Relaxed structures from a DFT study of these cases:
- an O vacancy with added 2 F near the interface of amorphous Al2O3 on amorphous InGaZn4O7
- an O vacancy near the interface of amorphous Al2O3 on amorphous InGaZn4O7

They can include metastable forms and reference structures, such as a clean host or a free molecule. Learned potentials proposed many of the starting structures, and made any amorphous part.

A periodic cell (Al52F2Ga11In11O154Zn44), relaxed in r2SCAN:
274
Lattice="11 0 0 0 11 0 0 0 25.5228" pbc="T T T"
Al 3.632 1.347 0.032
Zn 3.65 4.432 0.027
Zn 0.571 1.374 0.23
O 5.654 4.016 0.187
O 8.528 7.665 0.156
Zn 10.473 7.906 0.345
Zn 5.057 8.665 0.329
Zn 2.23 6.997 0.397
Ga 6.637 0.446 0.498
Al 10.808 4.583 0.458
O 7.006 9.681 0.571
In 7.35 5.752 0.706
O 3.182 8.879 0.774
O 2.992 5.601 1.424
O 5.904 7.235 1.396
Zn 8.601 2.222 1.461
O 3.946 1.878 1.693
O 10.435 1.547 1.85
O 6.827 1.291 2.125
O 7.762 3.855 2.142
O 0.902 7.596 2.106
In 7.733 8.404 2.105
O 10.892 4.505 2.238
In 5.708 3.149 2.3
Zn 4.436 6.514 2.407
O 8.403 6.469 2.531
Zn 1.414 5.717 2.638
Zn 2.399 8.914 2.625
Zn 10.723 10.861 2.784
O 9.555 9.303 2.946
O 1.675 10.681 3.035
Ga 3.055 0.955 3.054
Zn 0.339 2.761 3.204
O 4.887 4.864 3.323
In 8.941 4.794 3.642
Zn 10.593 7.731 3.586
O 3.796 7.911 3.642
O 6.969 9.553 3.648
O 2.174 2.428 3.822
O 4.395 10.967 3.818
Zn 6.307 0.576 3.857
O 5.458 2.492 4.413
O 1.997 5.469 4.489
Zn 5.287 8.929 4.454
Ga 8.65 9.995 4.59
O 10.21 3.347 4.747
In 3.454 3.828 4.692
O 10.285 0.147 4.774
Zn 5.776 5.739 4.822
O 0.965 8.387 4.908
O 9.977 6.31 4.961
Zn 2.643 7.306 5.117
Zn 1.034 10.34 5.228
O 7.678 0.425 5.345
O 7.593 5.008 5.316
O 6.366 7.378 5.576
Zn 4.32 0.532 5.695
In 0.392 4.83 5.747
O 8.943 8.63 5.792
Zn 9.447 1.573 5.901
Ga 8.145 6.859 5.909
O 4.676 4.671 6.105
O 2.466 0.252 6.185
In 6.463 3.236 6.192
O 5.085 9.763 6.203
In 10.758 7.964 6.646
O 1.859 3.587 6.663
O 3.297 7.735 6.869
Zn 6.667 10.801 6.914
Zn 1.546 1.661 7.021
O 5.418 1.455 7.053
O 8.209 2.446 7.143
Zn 5.386 8.161 7.259
O 0.594 6.167 7.423
Zn 2.847 9.61 7.41
O 0.795 9.524 7.47
O 10.729 1.494 7.582
O 8.786 6.899 7.728
Zn 4.705 5.123 7.986
O 6.264 4.029 8.225
Zn 2.368 6.792 8.239
O 6.778 9.602 8.424
Zn 9.716 2.872 8.527
Ga 2 3.838 8.525
O 5.626 6.756 8.545
Zn 4.252 1.185 8.579
Zn 0.07 10.864 8.643
Zn 7.005 2.33 8.785
O 2.583 2.121 8.9
Zn 7.316 5.618 8.857
Zn 10.266 5.724 8.947
O 3.872 10.299 8.927
O 3.139 5.127 9.135
In 8.371 8.505 9.173
O 8.813 4.472 9.333
O 0.419 4.016 9.413
O 9.541 10.146 9.689
O 5.703 1.389 9.939
O 2.364 7.731 9.863
O 8.58 2.042 10.061
Zn 5.708 10.225 10.068
O 10.437 7.156 10.246
O 1.179 10.977 10.262
O 7.545 7.068 10.429
Zn 5.54 7.279 10.402
In 2.857 9.611 10.689
Ga 8.576 0.375 10.815
In 2.156 1.705 10.989
Ga 8.437 3.679 11.096
Ga 1.078 7.269 11.06
Zn 3.472 5.121 11.219
O 4.776 8.841 11.248
O 6.614 3.913 11.331
O 7.203 10.335 11.324
Ga 5.42 2.483 11.379
Zn 0.424 4.398 11.374
Zn 10.801 9.995 11.414
O 3.718 3.199 11.534
Zn 8.991 6.944 11.745
O 3.494 0.315 11.81
O 9.619 4.938 11.834
O 4.946 6.142 11.946
O 1.707 5.774 12.044
O 1.199 8.816 12.05
O 9.777 0.423 12.193
O 0.726 2.662 12.164
O 9.409 8.645 12.655
Zn 6.479 5.305 12.762
O 8.45 2.642 12.858
Zn 4.741 7.845 12.982
Zn 7.751 9.582 13.012
O 5.638 1.622 13.11
Ga 10.18 1.988 13.134
Al 4.128 0.533 13.41
O 8.012 6.227 13.601
Zn 0.02 8.589 13.698
Zn 9.676 5.27 13.788
O 3.011 7.528 13.871
Zn 4.287 3.274 14.023
Al 1.998 6.072 14.025
Ga 7.104 2.425 14.088
O 6.351 8.322 14.099
Zn 1.562 2.671 14.164
O 2.685 4.415 14.235
O 0.215 6.663 14.217
O 3.192 1.658 14.283
O 6.166 4.071 14.313
O 4.236 9.98 14.322
O 0.2 1.234 14.418
O 10.503 3.698 14.391
O 7.21 10.65 14.581
O 1.248 9.626 14.846
Al 2.866 8.918 14.933
Al 7.587 7.312 14.959
Al 5.799 9.767 15.242
Al 0.368 10.995 15.569
O 7.805 1.899 15.726
O 9.07 7.795 15.844
Al 8.145 0.192 15.944
O 9.711 10.397 15.937
Al 5.875 4.768 16.036
O 4.33 5.689 15.984
O 1.812 6.021 15.99
Al 0.16 6.707 16.047
O 4.554 3.244 16.129
Al 10.716 3.737 16.114
Al 2.939 4.423 16.143
O 6.827 6.363 16.213
O 1.453 3.255 16.305
O 5.305 0.156 16.544
O 10.08 5.392 16.553
O 3.194 8.412 16.581
O 6.432 8.927 16.68
O 7.369 4.136 16.965
Al 9.727 8.959 16.979
O 0.862 0.545 17.087
Al 4.785 1.781 17.08
O 0.329 8.187 17.069
O 9.817 2.819 17.258
Al 3.49 6.502 17.373
Al 7.917 2.496 17.515
Al 8.503 5.386 17.477
Al 1.549 2.009 17.599
O 7.748 0.092 17.701
Al 6.411 7.479 17.769
Al 1.922 8.658 17.819
O 3.241 1.554 17.945
O 3.054 4.725 17.923
Al 6.095 10.276 17.97
O 6.125 2.325 18.163
O 5.017 6.56 18.391
O 7.782 6.63 18.529
O 2.419 7.204 18.617
O 9.47 9.447 18.673
O 2.217 10.042 18.824
O 1.002 2.927 19.031
O 9.169 4.611 19.045
O 5.958 8.827 19.037
Al 10.126 3.093 19.114
Al 3.33 0.345 19.241
O 8.719 1.944 19.159
O 5.085 0.14 19.314
Al 8.938 0.168 19.258
Al 2.556 4.233 19.508
Al 5.737 3.098 19.68
O 6.452 4.697 19.987
Al 5.197 5.939 20.033
O 3.947 3.117 20.084
O 1.15 5.311 20.061
Al 8.168 5.648 20.085
O 0.718 8.43 20.143
Al 9.98 8.519 20.088
O 10.704 0.335 20.208
Al 2.023 7.001 20.328
Al 1.169 10.177 20.399
O 9.293 7.016 20.482
Al 5.045 8.651 20.546
O 7.713 10.741 20.506
O 3.582 5.587 20.608
O 2.452 0.437 20.775
Al 6.104 0.356 20.859
O 3.317 8.35 20.961
O 5.912 2.079 21.103
O 10.342 3.138 21.147
O 5.869 7.155 21.147
Al 0.653 4.372 21.423
O 9.565 9.24 21.641
O 5.31 9.979 21.649
Al 10.743 1.401 21.711
Al 4.288 2.646 21.832
O 8.435 5.388 21.916
O 2.243 3.758 22.03
O 1.865 6.66 22.13
Al 9.055 7.112 22.237
Al 8.333 10.409 22.206
O 0.937 10.133 22.341
O 9.201 0.966 22.385
Al 3.329 5.359 22.496
Al 2.369 0.337 22.568
O 3.993 1.145 22.738
Al 9.197 4.033 22.702
Al 2.993 8.084 22.743
O 4.747 4.117 22.775
O 1.1 1.658 22.943
O 10.878 4.883 22.93
O 6.845 0.332 22.995
Al 5.995 7.217 23.048
O 7.672 7.884 22.956
O 4.237 6.849 23.134
O 7.493 3.315 23.248
O 10.457 7.499 23.265
Al 10.576 9.33 23.311
Al 5.102 10.584 23.367
O 3.258 9.853 23.472
Al 8.054 1.65 23.58
Al 0.843 6.362 23.648
F 9.708 2.771 23.812
Al 1.743 3.291 23.805
Al 6.119 4.22 23.914
O 8.926 9.913 23.901
O 2.337 5.11 24.078
O 5.789 8.853 24.058
O 6.562 5.892 24.177
O 1.957 7.863 24.228
Al 7.697 8.825 24.544
O 3.196 2.765 24.697
O 0.281 9.538 25.048
Al 2.102 9.585 24.987
O 5.032 0.362 25.093
O 7.993 1.441 25.312
O 0.676 3.246 25.291
O 0.324 6.15 25.418
O 2.167 0.352 25.466
F 9.131 4.627 25.479

A periodic cell (Al52F2Ga11In11O154Zn44), relaxed in r2SCAN:
274
Lattice="11 0 0 0 11 0 0 0 25.5228" pbc="T T T"
Zn 3.591 4.379 0.033
Al 3.623 1.338 0.061
O 5.545 3.854 0.19
O 8.537 7.787 0.223
Zn 0.55 1.272 0.289
F 9.323 3.826 0.306
Zn 2.234 6.959 0.379
Zn 10.499 7.841 0.414
Zn 5.091 8.656 0.396
Ga 6.619 0.494 0.537
Al 10.927 4.431 0.516
O 6.963 9.721 0.603
In 7.489 5.835 0.682
O 3.202 8.834 0.778
O 3.024 5.6 1.416
Zn 8.588 2.31 1.452
O 6.008 7.224 1.488
O 3.917 1.88 1.719
O 10.422 1.551 1.892
O 6.855 1.39 2.136
O 7.64 4.084 2.139
O 0.901 7.584 2.063
In 7.764 8.465 2.145
In 5.657 3.208 2.315
O 0.057 4.453 2.28
Zn 4.462 6.521 2.412
O 8.772 6.602 2.557
Zn 2.369 8.903 2.623
Zn 1.47 5.739 2.672
Zn 10.733 10.886 2.842
O 9.553 9.36 2.991
O 1.684 10.675 3.042
Ga 3.055 0.945 3.085
Zn 0.35 2.733 3.263
O 4.815 4.881 3.376
Zn 10.494 7.658 3.504
O 3.79 7.92 3.633
In 8.926 4.832 3.674
O 6.966 9.591 3.677
O 4.426 10.978 3.823
Zn 6.331 0.628 3.869
O 2.178 2.399 3.889
O 5.475 2.508 4.422
O 1.987 5.48 4.532
Zn 5.266 8.968 4.452
Ga 8.661 10.017 4.632
In 3.421 3.828 4.75
O 10.299 0.166 4.826
O 10.173 3.366 4.751
O 0.924 8.364 4.837
Zn 5.721 5.758 4.864
O 9.953 6.307 5.067
Zn 2.623 7.326 5.109
O 7.554 5.032 5.308
Zn 1.022 10.306 5.272
O 7.683 0.449 5.37
O 6.348 7.397 5.578
Zn 4.328 0.552 5.699
In 0.374 4.828 5.774
O 8.916 8.649 5.84
Zn 9.444 1.587 5.929
Ga 8.118 6.872 5.946
O 4.665 4.66 6.146
O 2.476 0.253 6.182
In 6.463 3.251 6.207
O 5.07 9.774 6.218
In 10.758 7.941 6.598
O 1.85 3.584 6.667
O 3.286 7.741 6.858
Zn 6.661 10.804 6.924
Zn 1.548 1.652 7.024
O 5.425 1.467 7.058
O 8.218 2.479 7.157
Zn 5.38 8.169 7.265
O 0.592 6.171 7.447
O 0.793 9.521 7.413
Zn 2.87 9.619 7.403
O 10.735 1.496 7.595
O 8.745 6.885 7.756
Zn 4.703 5.12 8.024
O 6.268 4.038 8.246
Zn 2.367 6.797 8.234
O 6.772 9.604 8.43
Zn 9.731 2.877 8.547
Ga 1.997 3.839 8.529
Zn 4.26 1.19 8.583
O 5.613 6.766 8.55
Zn 0.072 10.843 8.622
Zn 7.017 2.34 8.795
O 2.59 2.124 8.893
Zn 7.318 5.627 8.869
O 3.876 10.306 8.931
Zn 10.257 5.731 8.952
O 3.126 5.131 9.147
In 8.367 8.508 9.175
O 8.814 4.474 9.347
O 0.415 4.01 9.413
O 9.544 10.147 9.68
O 5.712 1.388 9.94
O 2.362 7.742 9.853
O 8.585 2.043 10.068
Zn 5.711 10.228 10.073
O 10.433 7.164 10.247
O 1.184 10.972 10.241
O 7.537 7.074 10.438
Zn 5.535 7.286 10.405
In 2.86 9.613 10.689
Ga 8.582 0.374 10.813
In 2.157 1.7 10.974
Ga 1.078 7.274 11.05
Ga 8.439 3.682 11.102
Zn 3.471 5.114 11.227
O 6.616 3.911 11.334
O 4.777 8.848 11.253
O 7.209 10.335 11.324
Ga 5.426 2.481 11.38
Zn 0.421 4.403 11.372
Zn 10.806 9.999 11.401
O 3.723 3.192 11.525
Zn 8.989 6.949 11.744
O 3.491 0.318 11.811
O 9.62 4.945 11.835
O 4.943 6.142 11.944
O 1.705 5.78 12.035
O 1.201 8.82 12.04
O 0.736 2.666 12.15
O 9.789 0.428 12.184
O 9.406 8.652 12.645
Zn 6.481 5.31 12.753
O 8.457 2.642 12.863
Zn 4.739 7.844 12.981
Zn 7.747 9.581 13.014
O 5.647 1.618 13.111
Ga 10.19 1.993 13.126
Al 4.131 0.533 13.409
O 8.009 6.233 13.596
Zn 0.016 8.593 13.683
Zn 9.675 5.283 13.786
O 3.01 7.533 13.862
Zn 4.306 3.273 14.011
Al 2.002 6.075 14.002
Ga 7.113 2.425 14.093
Zn 1.583 2.68 14.13
O 6.343 8.321 14.095
O 2.721 4.432 14.203
O 0.219 6.673 14.204
O 3.207 1.665 14.286
O 6.18 4.073 14.303
O 4.229 9.981 14.323
O 0.216 1.24 14.402
O 10.524 3.714 14.363
O 7.209 10.636 14.589
O 1.242 9.62 14.83
Al 2.861 8.917 14.931
Al 7.577 7.315 14.952
Al 5.788 9.762 15.242
Al 0.368 10.995 15.545
O 7.802 1.888 15.737
O 9.048 7.82 15.828
O 9.713 10.415 15.939
Al 8.13 0.181 15.958
Al 5.885 4.771 16.024
O 4.346 5.702 15.981
O 1.817 6.009 15.966
Al 0.18 6.712 16.031
O 4.582 3.252 16.122
Al 10.752 3.76 16.083
Al 2.963 4.436 16.116
O 1.491 3.254 16.234
O 6.835 6.364 16.214
O 5.317 0.158 16.538
O 10.089 5.409 16.53
O 3.184 8.406 16.578
O 6.367 8.905 16.687
O 7.384 4.144 16.939
Al 9.727 8.963 16.96
O 0.9 0.526 17.054
Al 4.825 1.787 17.07
O 0.327 8.186 17.056
O 9.852 2.842 17.213
Al 3.501 6.498 17.38
Al 1.608 1.995 17.509
Al 7.954 2.531 17.5
Al 8.512 5.396 17.457
O 7.731 0.025 17.706
Al 6.403 7.473 17.779
Al 1.918 8.647 17.818
O 3.279 1.535 17.914
O 3.068 4.726 17.902
Al 6.072 10.258 17.97
O 6.157 2.325 18.167
O 5.011 6.568 18.413
O 7.785 6.63 18.522
O 2.407 7.187 18.612
O 9.47 9.44 18.655
O 2.219 10.032 18.821
O 1.087 2.936 18.905
O 9.166 4.59 19.016
O 8.773 1.914 19.081
Al 10.187 3.084 19.069
O 5.965 8.828 19.068
Al 8.928 0.15 19.224
Al 3.322 0.348 19.233
O 5.081 0.142 19.326
Al 2.514 4.178 19.454
Al 5.735 3.095 19.679
O 6.437 4.695 19.97
O 3.939 3.095 20.075
O 1.136 5.272 20.055
Al 8.178 5.644 20.058
Al 5.182 5.932 20.056
O 0.718 8.409 20.13
Al 9.991 8.516 20.055
O 10.663 0.244 20.256
Al 2.008 6.95 20.322
O 9.343 6.998 20.441
Al 1.178 10.135 20.403
O 7.75 10.82 20.548
O 3.562 5.576 20.618
Al 5.019 8.642 20.563
O 2.43 0.417 20.77
Al 6.096 0.353 20.868
O 10.515 3.022 20.921
O 3.28 8.341 20.97
O 5.922 2.088 21.123
O 5.833 7.156 21.179
Al 0.601 4.32 21.404
O 9.489 9.181 21.641
Al 10.744 1.422 21.658
O 5.305 9.972 21.66
Al 4.268 2.631 21.824
O 8.286 5.522 21.875
O 2.221 3.735 22.028
O 1.806 6.616 22.133
Al 9 7.277 22.171
Al 8.397 10.499 22.22
O 0.941 10.05 22.35
O 9.24 1.137 22.538
Al 3.289 5.337 22.493
Al 2.353 0.298 22.56
O 3.979 1.116 22.715
Al 2.925 8.064 22.741
O 4.744 4.089 22.784
O 1.084 1.607 22.911
O 10.773 4.754 22.926
O 6.83 0.344 22.981
O 7.618 7.871 23.041
Al 8.958 4.567 23.113
O 4.172 6.844 23.134
Al 5.933 7.222 23.09
O 10.435 7.476 23.245
Al 10.599 9.289 23.364
Al 5.062 10.562 23.382
O 7.612 3.402 23.478
O 3.235 9.832 23.488
Al 7.909 1.65 23.588
Al 0.788 6.307 23.661
Al 1.743 3.204 23.761
O 8.938 9.931 23.885
Al 6.028 4.22 24.018
O 2.283 5.061 24.076
O 5.747 8.874 24.093
O 1.904 7.831 24.24
O 6.35 5.908 24.294
F 8.86 5.604 24.468
Al 7.68 8.876 24.561
O 3.18 2.717 24.673
Al 2.106 9.556 25.014
O 5.035 0.393 25.092
O 0.279 9.518 25.086
O 0.643 3.098 25.181
O 8.002 1.422 25.301
O 0.274 6.037 25.428
O 2.178 0.312 25.507

A periodic cell (Al52F2Ga11In11O154Zn44), relaxed in r2SCAN:
274
Lattice="11 0 0 0 11 0 0 0 25.5228" pbc="T T T"
Al 3.583 1.345 0.043
Zn 3.451 4.329 0.114
Zn 0.514 1.336 0.168
O 5.425 3.819 0.163
O 8.55 7.744 0.175
Zn 2.282 7.004 0.347
Zn 5.056 8.689 0.382
Ga 6.623 0.528 0.508
Zn 10.515 7.831 0.45
Al 0.201 4.391 0.556
O 7.013 9.761 0.557
In 7.496 5.896 0.73
O 3.176 8.885 0.784
F 1.674 3.641 1.284
Zn 8.623 2.314 1.422
O 3.062 5.739 1.439
O 5.984 7.297 1.45
O 3.947 1.851 1.699
O 10.44 1.624 1.839
O 7.752 4.043 1.952
O 6.881 1.396 2.114
O 0.844 7.609 2.092
In 7.748 8.53 2.125
In 5.687 3.213 2.256
O 10.705 4.581 2.277
Zn 4.487 6.584 2.435
Zn 1.416 5.755 2.629
O 8.572 6.65 2.605
Zn 2.343 8.914 2.626
Zn 10.725 10.951 2.803
O 9.552 9.406 2.954
Ga 3.053 0.969 3.071
O 1.672 10.697 3.052
Zn 0.38 2.832 3.204
O 4.872 4.9 3.32
In 8.95 4.843 3.609
Zn 10.481 7.724 3.552
O 3.783 7.964 3.649
O 6.958 9.649 3.662
O 4.413 0.014 3.846
Zn 6.319 0.669 3.868
O 2.18 2.41 3.906
O 5.533 2.552 4.366
Zn 5.28 8.988 4.446
O 1.974 5.478 4.476
Ga 8.662 10.06 4.612
O 10.204 3.363 4.749
In 3.45 3.852 4.69
O 10.302 0.193 4.795
Zn 5.762 5.759 4.827
O 0.933 8.393 4.862
O 9.965 6.326 5.025
Zn 2.619 7.33 5.105
Zn 1.037 10.34 5.201
O 7.585 5.02 5.257
O 7.693 0.485 5.365
O 6.366 7.397 5.556
Zn 4.299 0.515 5.727
In 0.38 4.835 5.76
O 8.934 8.662 5.781
Zn 9.466 1.63 5.906
Ga 8.143 6.882 5.891
O 4.675 4.679 6.102
O 2.449 0.23 6.206
In 6.481 3.254 6.181
O 5.112 9.776 6.215
In 10.753 7.96 6.614
O 1.858 3.601 6.667
O 3.281 7.748 6.857
Zn 6.679 10.828 6.918
O 5.409 1.483 7.03
Zn 1.548 1.673 7.003
O 8.222 2.487 7.157
Zn 5.373 8.171 7.246
O 0.594 6.175 7.431
Zn 2.808 9.606 7.444
O 0.774 9.499 7.489
O 10.739 1.508 7.592
O 8.765 6.909 7.717
Zn 4.704 5.133 7.985
O 6.273 4.055 8.213
Zn 2.364 6.798 8.235
O 6.792 9.642 8.436
Zn 9.731 2.885 8.544
Ga 2.002 3.842 8.527
O 5.62 6.776 8.533
Zn 4.261 1.193 8.572
Zn 0.064 10.87 8.638
Zn 7.018 2.364 8.79
Zn 7.326 5.641 8.841
O 2.592 2.128 8.896
Zn 10.268 5.734 8.944
O 3.874 10.308 8.926
O 3.141 5.133 9.135
In 8.377 8.518 9.154
O 8.814 4.488 9.34
O 0.421 4.021 9.417
O 9.538 10.157 9.698
O 5.713 1.404 9.926
O 2.379 7.735 9.862
O 8.588 2.054 10.072
Zn 5.718 10.236 10.072
O 10.443 7.162 10.243
O 1.186 10.979 10.254
O 7.547 7.086 10.417
Zn 5.541 7.289 10.393
In 2.863 9.617 10.69
Ga 8.574 0.384 10.825
In 2.163 1.707 10.978
Ga 8.44 3.691 11.099
Ga 1.085 7.274 11.053
Zn 3.478 5.119 11.215
O 4.783 8.848 11.248
O 6.617 3.911 11.337
Ga 5.427 2.479 11.381
Zn 0.424 4.405 11.375
Zn 10.806 10.001 11.405
O 7.19 10.371 11.353
O 3.727 3.197 11.532
Zn 8.991 6.951 11.732
O 3.504 0.323 11.808
O 9.621 4.95 11.835
O 4.95 6.144 11.934
O 1.71 5.777 12.041
O 1.201 8.82 12.044
O 9.788 0.428 12.194
O 0.737 2.668 12.158
O 9.403 8.646 12.648
Zn 6.477 5.306 12.76
O 8.462 2.651 12.874
Zn 4.736 7.842 12.974
Zn 7.744 9.573 13.017
O 5.649 1.623 13.117
Ga 10.191 1.993 13.13
Al 4.135 0.531 13.411
O 8.004 6.227 13.604
Zn 0.015 8.585 13.686
Zn 9.67 5.282 13.788
O 3.011 7.525 13.867
Zn 4.307 3.267 14.018
Al 2.004 6.066 14.011
Ga 7.116 2.425 14.1
Zn 1.582 2.68 14.14
O 6.334 8.305 14.104
O 2.724 4.425 14.219
O 0.222 6.668 14.22
O 3.204 1.659 14.287
O 6.181 4.071 14.317
O 4.228 9.976 14.32
O 0.21 1.247 14.415
O 10.53 3.726 14.379
O 7.205 10.614 14.602
O 1.24 9.62 14.833
Al 2.859 8.914 14.929
Al 7.569 7.302 14.964
Al 5.78 9.743 15.248
Al 0.369 10.995 15.552
O 7.796 1.875 15.748
O 9.036 7.82 15.834
O 9.716 10.413 15.95
Al 8.128 0.167 15.964
Al 5.888 4.759 16.041
O 4.349 5.688 16.005
O 1.821 5.995 15.983
Al 0.186 6.697 16.045
O 4.582 3.238 16.134
Al 10.752 3.764 16.099
Al 2.963 4.423 16.135
O 6.843 6.35 16.24
O 1.488 3.249 16.252
O 5.312 0.143 16.544
O 10.087 5.409 16.568
O 3.187 8.404 16.574
O 6.338 8.877 16.699
O 7.38 4.133 16.964
Al 9.729 8.953 16.96
O 0.897 0.527 17.063
Al 4.822 1.771 17.078
O 0.328 8.176 17.058
O 9.844 2.846 17.225
Al 3.506 6.474 17.404
Al 1.605 1.992 17.526
Al 7.952 2.518 17.507
Al 8.507 5.382 17.498
O 7.726 10.988 17.709
Al 6.404 7.45 17.802
Al 1.923 8.635 17.809
O 3.276 1.526 17.929
O 3.067 4.705 17.929
Al 6.063 10.229 17.969
O 6.154 2.309 18.18
O 5.014 6.541 18.441
O 7.775 6.607 18.57
O 2.423 7.189 18.621
O 9.466 9.402 18.663
O 2.203 10.014 18.82
O 1.077 2.924 18.928
O 8.772 1.88 19.077
Al 10.174 3.065 19.077
O 9.141 4.562 19.058
O 5.97 8.808 19.085
Al 8.925 0.116 19.222
Al 3.314 0.322 19.23
O 5.074 0.117 19.319
Al 2.502 4.17 19.49
Al 5.734 3.074 19.692
O 6.434 4.671 20.027
O 1.115 5.299 20.027
O 3.941 3.078 20.108
Al 8.162 5.609 20.123
Al 5.169 5.906 20.085
O 0.714 8.384 20.137
Al 9.987 8.463 20.053
O 10.659 0.228 20.252
Al 2.005 6.947 20.327
Al 1.167 10.113 20.407
O 9.358 6.939 20.477
O 7.746 10.787 20.546
O 3.545 5.552 20.638
Al 5.025 8.617 20.576
Al 6.093 0.319 20.846
O 2.438 0.381 20.771
O 10.483 3.034 20.927
O 3.292 8.314 20.986
O 5.933 2.052 21.128
O 5.825 7.129 21.205
Al 0.525 4.383 21.375
Al 10.721 1.422 21.631
O 9.488 9.145 21.633
O 5.3 9.959 21.662
Al 4.302 2.595 21.837
O 2.121 3.766 22.005
O 8.272 5.538 21.996
O 1.8 6.614 22.146
Al 9 7.279 22.19
Al 8.398 10.471 22.214
O 0.946 10.008 22.355
O 9.221 1.119 22.506
Al 3.241 5.3 22.514
Al 2.35 0.275 22.554
O 3.974 1.103 22.729
O 4.699 4.059 22.81
Al 2.937 8.043 22.754
O 1.065 1.565 22.861
O 10.715 4.852 22.887
O 6.831 0.308 23.004
O 7.607 7.898 23.029
Al 5.941 7.193 23.109
Al 8.944 4.537 23.222
O 4.173 6.795 23.18
O 10.396 7.464 23.308
O 7.551 3.371 23.434
Al 10.604 9.276 23.384
Al 5.06 10.552 23.384
O 3.238 9.826 23.495
Al 7.901 1.639 23.557
Al 1.598 3.184 23.696
Al 0.771 6.303 23.672
O 8.954 9.932 23.878
Al 5.996 4.199 24.036
O 2.205 5.027 24.091
O 5.733 8.855 24.1
O 1.894 7.845 24.232
O 6.493 5.862 24.281
Al 7.688 8.884 24.552
O 2.979 2.683 24.676
O 0.155 3.08 24.883
F 9.025 4.855 24.968
Al 2.081 9.576 25.012
O 5.022 0.407 25.086
O 0.264 9.509 25.1
O 8.023 1.476 25.282
O 2.129 0.321 25.506
O 0.318 6.036 25.457
